Relaxed surfaces of V4O7 (P-1)

Miller indices refer to the conventional cell with roughly a = 5.5 Å, b = 6.8 Å, c = 7.0 Å, alpha = 64.0°, beta = 70.7°, gamma = 75.5°. A slab's termination, or an adsorbate's site, needn't be the most stable one. Unless it was free, the lattice is the bulk crystal's, which may come from another functional.

A (112) slab (112 O and 64 V atoms), relaxed in r2SCAN:
176
Lattice="8.7569 0 0 1.6491 15.1597 0 0 0 28.1386" pbc="T T F"
O 3.447 6.891 7.366
O 4.272 14.471 7.366
O 1.988 2.177 7.711
O 2.812 9.757 7.711
O 6.182 2.837 8.205
O 7.006 10.417 8.205
O 1.65 5.138 8.348
O 2.475 12.718 8.348
V 3.575 5.544 8.409
V 4.4 13.124 8.409
V 2.235 0.778 8.533
V 3.059 8.358 8.533
O 0.245 0.324 8.581
O 5.511 5.618 8.636
O 1.069 7.903 8.581
O 6.336 13.198 8.636
V 7.729 1.699 8.694
V 8.554 9.279 8.694
O 8.54 3.365 8.939
O 9.365 10.945 8.939
O 4.17 0.811 8.962
O 4.994 8.391 8.962
O 3.611 3.733 9.136
V 6.925 4.405 9.089
O 4.435 11.313 9.136
V 7.75 11.985 9.089
O 7.839 6.088 9.302
O 8.663 13.668 9.302
V 1.696 3.462 9.354
V 2.52 11.042 9.354
V 4.933 2.441 9.598
V 0.968 6.313 9.568
V 6.236 7.091 9.601
V 5.757 10.02 9.598
V 1.792 13.893 9.568
V 7.061 14.67 9.601
O 3.055 6.544 9.879
O 3.879 14.124 9.879
O 6.541 1.132 10.045
O 7.366 8.712 10.045
O 1.841 1.76 10.232
O 2.666 9.34 10.232
O 6.286 3.848 10.675
O 7.111 11.428 10.675
O 1.429 4.606 10.885
O 2.254 12.186 10.885
O 5.82 6.664 11.204
O 6.645 14.244 11.204
O 1.093 7.208 11.37
O 1.917 14.788 11.37
O 4.66 1.967 11.592
O 5.485 9.546 11.592
V 2.747 5.962 11.743
V 3.571 13.542 11.743
V 6.687 2.148 11.8
V 7.511 9.727 11.8
O 8.491 2.419 11.888
O 9.316 9.999 11.888
V 1.329 1.278 11.99
V 2.154 8.858 11.99
O 4.119 4.748 12.133
O 4.943 12.328 12.132
V 6.058 5.066 12.307
V 6.882 12.646 12.307
O 2.778 0.076 12.386
O 7.956 5.259 12.422
O 3.603 7.656 12.386
O 8.78 12.839 12.422
V 0.651 3.978 12.611
V 1.475 11.558 12.611
O 6.64 0.486 12.746
O 7.465 8.066 12.746
V 4.554 0.294 12.781
O 2.252 2.774 12.766
V 5.379 7.874 12.781
O 3.076 10.354 12.765
V 8.768 6.909 13.008
V 9.592 14.489 13.008
V 3.992 3.087 13.07
V 4.817 10.667 13.07
O 6.094 3.306 13.257
O 1.67 5.63 13.341
O 6.919 10.885 13.257
O 2.494 13.21 13.341
O 0.57 0.62 13.828
O 5.675 6.265 13.761
O 1.394 8.2 13.828
O 6.5 13.845 13.761
O 4.452 1.491 14.31
O 5.277 9.071 14.31
O 8.929 3.425 14.378
O 9.753 11.005 14.378
O 4.177 4.061 14.798
O 5.002 11.64 14.798
O 8.509 6.385 14.881
O 9.334 13.965 14.881
V 5.836 2.782 15.131
V 1.854 6.604 15.069
V 6.661 10.362 15.131
V 2.679 14.184 15.069
O 7.139 1.625 15.392
V 0.468 1.817 15.357
O 3.595 6.917 15.373
O 7.963 9.205 15.392
V 1.293 9.396 15.357
O 4.42 14.497 15.373
V 5.196 5.712 15.528
V 6.021 13.292 15.528
O 6.648 4.432 15.716
O 7.472 12.012 15.716
O 2.244 2.035 15.752
V 8.546 4.625 15.832
O 3.069 9.615 15.752
V 9.37 12.205 15.832
O 1.728 4.943 16.006
O 2.553 12.523 16.006
V 3.693 0.833 16.149
V 4.518 8.413 16.149
O 6.112 7.271 16.25
V 7.917 7.543 16.339
O 6.937 14.851 16.25
V 8.742 15.123 16.339
V 3.1 3.728 16.395
V 3.924 11.308 16.395
O 0.362 0.144 16.547
O 1.186 7.724 16.547
O 4.754 2.483 16.768
O 5.579 10.063 16.768
O 8.784 3.027 16.934
O 9.608 10.606 16.934
O 4.418 5.085 17.254
O 5.242 12.665 17.254
O 8.317 5.842 17.464
O 9.142 13.422 17.464
O 3.181 0.351 17.906
O 4.006 7.931 17.906
O 7.238 0.979 18.094
O 8.063 8.559 18.094
O 2.792 3.147 18.26
O 3.616 10.727 18.26
V 8.367 2.6 18.538
V 0.914 7.25 18.541
V 9.192 10.18 18.538
V 1.739 14.83 18.541
V 4.879 3.377 18.57
V 5.704 10.957 18.57
O 6.765 3.602 18.837
V 4.151 6.228 18.784
O 7.59 11.182 18.837
V 4.976 13.808 18.784
V 7.679 5.286 19.05
O 2.236 5.958 19.002
V 8.503 12.866 19.05
O 3.06 13.537 19.003
O 0.853 1.3 19.176
O 6.064 6.325 19.2
O 1.677 8.88 19.176
O 6.888 13.905 19.2
V 6.05 0.411 19.445
V 6.874 7.991 19.445
O 9.092 4.072 19.503
O 9.917 11.652 19.503
V 2.787 1.333 19.606
O 4.778 1.787 19.557
V 3.612 8.913 19.606
O 5.602 9.367 19.557
V 2.272 4.146 19.729
V 3.096 11.726 19.729
O 4.197 4.552 19.79
O 5.021 12.132 19.79
O 8.422 6.854 19.934
O 9.247 14.433 19.934
O 3.859 7.514 20.427
O 4.684 15.094 20.428
O 2.4 2.8 20.772
O 3.224 10.38 20.772

A (120) slab (112 O and 64 V atoms), relaxed in r2SCAN:
176
Lattice="13.1 0 0 -6.2824 12.1854 0 0 0 25.4894" pbc="T T F"
O 2.72 0.657 7.332
O 6.128 6.75 7.332
O -1.335 2.895 7.643
O 2.074 8.987 7.643
O 5.421 0.438 7.699
O 8.83 6.531 7.699
O 1.275 5.47 8.003
O -1.539 5.741 7.981
O 4.684 11.563 8.003
O 1.87 11.834 7.981
O 1.226 2.936 8.086
O 4.635 9.029 8.086
V -0.315 4.197 8.194
V 3.094 10.289 8.194
O 4.197 5.249 8.326
O -5.494 11.341 8.326
V 3.928 0.857 8.449
O 3.958 2.741 8.399
V 7.337 6.949 8.449
O 7.367 8.834 8.399
V 11.101 1.255 8.461
V 1.41 7.347 8.461
V 1.163 1.065 8.558
V 2.616 4.112 8.622
V 4.572 7.158 8.558
V 6.025 10.205 8.622
V 6.905 0.367 8.85
O 6.812 2.417 8.824
V -2.786 6.46 8.849
O -2.879 8.51 8.824
V 5.485 3.91 8.912
V -4.206 10.003 8.912
V 8.499 3.458 9.044
V -1.193 9.55 9.044
O 9.588 1.952 9.207
O 7.185 5.033 9.192
O -0.104 8.045 9.207
O -2.506 11.126 9.192
O -0.493 1.29 9.571
O 2.916 7.383 9.571
O 9.771 4.779 9.721
O 0.079 10.872 9.721
O 2.423 1.081 9.877
O 5.832 7.174 9.877
O -0.46 4.327 9.999
O 2.949 10.42 9.999
O 5.193 0.887 10.242
O 8.602 6.98 10.242
O 2.401 4.183 10.317
O 5.81 10.275 10.317
O 7.789 0.614 10.685
O 5.199 3.643 10.713
O -1.902 6.707 10.685
O -4.492 9.735 10.713
V 6.427 2.154 10.982
O 8.091 3.252 10.95
V 8.113 5.283 11
V -3.264 8.247 10.982
O -1.6 9.344 10.95
V -1.578 11.376 11
O 10.624 0.322 11.134
O 0.932 6.415 11.134
V -1.987 4.731 11.228
V 1.422 10.824 11.228
V 9.362 1.699 11.32
V -0.329 7.791 11.32
V 12.242 1.463 11.432
O 10.917 2.844 11.364
V 2.551 7.555 11.432
O 1.226 8.936 11.364
V 0.771 4.531 11.477
V 4.18 10.623 11.477
V 2.113 1.038 11.708
O 3.865 6.061 11.726
V 5.522 7.13 11.708
O -5.826 12.154 11.726
V 3.772 4.13 11.799
V 7.181 10.223 11.799
O 0.75 2.576 11.884
O 4.159 8.669 11.884
O 6.769 5.669 12.094
O -2.922 11.762 12.094
O 9.575 5.202 12.413
O -0.116 11.294 12.413
O 3.373 2.336 12.505
O 6.781 8.429 12.505
O -0.761 4.852 12.68
O 2.648 10.945 12.68
O 6.269 2.087 12.809
O -3.422 8.18 12.809
O 2.135 4.603 12.985
O 5.544 10.696 12.985
O 9.033 1.737 13.077
O -0.658 7.83 13.077
O 11.839 1.27 13.395
O 2.148 7.363 13.395
O 4.758 4.363 13.605
O -4.933 10.455 13.605
V 1.736 2.809 13.69
V 5.145 8.901 13.69
O 1.643 0.878 13.763
V 3.395 5.901 13.781
O 5.052 6.971 13.763
V 6.803 11.994 13.781
V 4.737 2.408 14.012
V 8.145 8.501 14.012
O 7.691 4.095 14.125
V 6.366 5.477 14.057
O -2 10.188 14.125
V -3.325 11.569 14.057
V 9.246 5.24 14.169
V -0.445 11.333 14.169
V 7.495 2.208 14.262
V -2.196 8.3 14.262
O 4.576 0.525 14.355
O 7.985 6.617 14.355
V 10.495 1.656 14.489
O 10.517 3.687 14.539
V -0.919 4.785 14.508
V 0.804 7.749 14.489
O 0.826 9.78 14.539
V 2.489 10.878 14.508
O 7.41 0.232 14.804
O 0.309 3.296 14.777
O -2.281 6.325 14.804
O 3.718 9.389 14.777
O 3.107 2.757 15.172
O 0.315 6.052 15.248
O 6.516 8.849 15.172
O 3.723 12.145 15.247
O 5.968 2.612 15.49
O -3.723 8.705 15.49
O 3.085 5.858 15.612
O 6.493 11.95 15.612
O 8.837 2.16 15.768
O -0.854 8.253 15.768
O 6.001 5.649 15.919
O -3.691 11.741 15.919
O 11.423 1.906 16.297
O 9.02 4.987 16.282
O 1.732 7.999 16.297
O -0.671 11.079 16.282
V 10.109 3.481 16.445
V 0.418 9.574 16.445
V 8.294 0.479 16.64
V 0.023 3.029 16.578
V -1.397 6.572 16.64
V 3.432 9.122 16.578
O -1.304 4.522 16.665
O 2.105 10.615 16.665
V 2.892 2.827 16.867
V 4.345 5.874 16.931
V 6.3 8.92 16.867
V -5.347 11.967 16.931
V 7.507 5.685 17.028
V 1.58 6.082 17.04
V -2.184 11.777 17.028
V 4.989 12.175 17.04
O 1.55 4.198 17.09
O 4.959 10.291 17.09
O 1.311 1.69 17.163
O 4.719 7.783 17.163
V 5.823 2.742 17.295
V -3.868 8.835 17.295
O 4.282 4.003 17.403
O 7.691 10.095 17.403
O 7.047 1.198 17.509
O 4.233 1.469 17.486
O -2.644 7.29 17.509
O 7.642 7.562 17.486
O 9.778 0.408 17.79
O 6.843 4.044 17.846
O 0.087 6.501 17.79
O -2.848 10.137 17.846
O 12.48 0.189 18.157
O 2.789 6.282 18.157

A (011) slab (28 O and 16 V atoms, net moment 2.9 μB), relaxed in r2SCAN:
44
Lattice="5.5247 0 0 -0.5944 7.2371 0 0 0 24.7863" pbc="T T F"
O -0.047 1.082 7.308
O 2.834 1.803 7.469
V 1.068 2.285 7.8
O 1.95 4.09 7.861
O 5.035 3.583 8.085
V 3.988 0.274 8.21
V 0.636 5.246 8.592
V 3.476 3.148 8.707
O 4.532 6.085 8.745
O 1.752 6.696 8.732
O 1.481 2.211 9.628
O 3.978 1.472 9.713
V 2.144 0.575 10.445
O 3.297 4.113 10.373
O 0.603 4.751 10.362
V 4.449 5.572 10.797
O 0.474 0.074 11.041
V 1.685 3.421 11.246
O 2.872 6.699 11.323
V 4.572 1.202 11.611
O 2.716 1.925 12.012
O 0.021 2.681 12.002
O 1.803 4.526 12.785
O 4.633 5.282 12.774
V 2.778 6.005 13.175
O 4.477 0.507 13.463
V 0.14 3.786 13.54
O 1.351 7.133 13.746
V 2.9 1.635 13.99
V -0.319 6.632 14.342
O 1.222 2.456 14.425
O 4.053 3.094 14.414
O 3.371 5.735 15.073
O 0.344 4.996 15.158
O 2.817 1.122 16.042
O 0.072 0.511 16.054
V 3.874 4.059 16.08
V 1.188 1.96 16.194
V 3.362 6.932 16.576
O 2.314 3.623 16.702
O -0.125 3.117 16.926
V 0.756 4.922 16.986
O 4.515 5.404 17.317
O 1.872 6.125 17.478

A (001) slab (56 O and 32 V atoms), relaxed in r2SCAN:
88
Lattice="5.5247 0 0 2.1472 13.1786 0 0 0 25.8284" pbc="T T F"
O 4.281 1.337 7.219
O 2.592 7.926 7.219
O 4.144 5.185 7.305
O 2.455 11.774 7.305
V 4.016 3.206 7.578
V 2.327 9.795 7.578
V 4.97 0.155 8.225
O 1.317 0.702 8.248
O 5.753 3.446 8.225
V 3.281 6.744 8.225
O 5.153 7.291 8.248
O 4.064 10.035 8.225
V 5.624 5.396 8.486
V 3.936 11.985 8.486
O 2.842 3.111 8.899
O 1.85 5.618 8.883
O 6.678 9.7 8.899
O 5.686 12.208 8.883
V 1.159 2.233 9.328
V 4.995 8.822 9.328
O 4.402 5.409 9.875
O 2.714 11.998 9.875
O 5.028 1.195 9.954
O 3.339 7.784 9.954
V 2.766 4.376 10.438
V 6.602 10.965 10.438
O 2.137 1.053 10.776
O 1.103 3.538 10.8
O 5.973 7.643 10.776
O 4.939 10.128 10.8
V 0.638 0.039 11.379
V 3.753 1.3 11.421
O 3.83 3.293 11.44
V 4.473 6.628 11.379
V 2.065 7.89 11.421
O 2.142 9.883 11.44
O 2.556 5.901 11.694
O 6.392 12.49 11.694
V 5.535 3.554 12.372
O 5.414 5.474 12.392
V 3.846 10.144 12.372
O 3.725 12.064 12.392
O 5.55 1.512 12.483
O 3.862 8.102 12.483
O 3.216 1.111 13.345
O 1.527 7.7 13.345
O 1.663 3.738 13.437
O 5.499 10.328 13.437
V 1.542 5.658 13.456
V 5.378 12.248 13.456
O 4.521 3.312 14.135
O 2.833 9.901 14.135
V 5.013 1.323 14.408
V 2.604 2.584 14.449
O 3.247 5.919 14.389
V 3.324 7.912 14.408
V 6.44 9.174 14.449
O 7.083 12.509 14.389
O 5.974 5.674 15.029
O 4.286 12.264 15.029
O 1.105 1.57 15.052
O 4.94 8.159 15.052
V 4.312 4.837 15.39
V 2.623 11.426 15.39
O 3.739 1.428 15.874
O 2.05 8.018 15.874
O 2.675 3.804 15.953
O 6.511 10.393 15.953
V 2.082 0.39 16.501
V 5.918 6.98 16.501
O 5.228 3.594 16.945
O 4.235 6.102 16.929
O 3.539 10.184 16.945
O 2.546 12.691 16.929
V 1.453 3.817 17.343
V 5.289 10.406 17.343
O 1.925 1.921 17.581
V 3.796 2.468 17.603
O 1.324 5.767 17.604
O 5.761 8.511 17.581
V 2.108 9.058 17.603
O 5.16 12.356 17.604
V 3.062 6.007 18.25
V 6.898 12.596 18.25
O 2.934 4.028 18.523
O 6.77 10.617 18.523
O 4.485 1.287 18.609
O 2.797 7.876 18.609
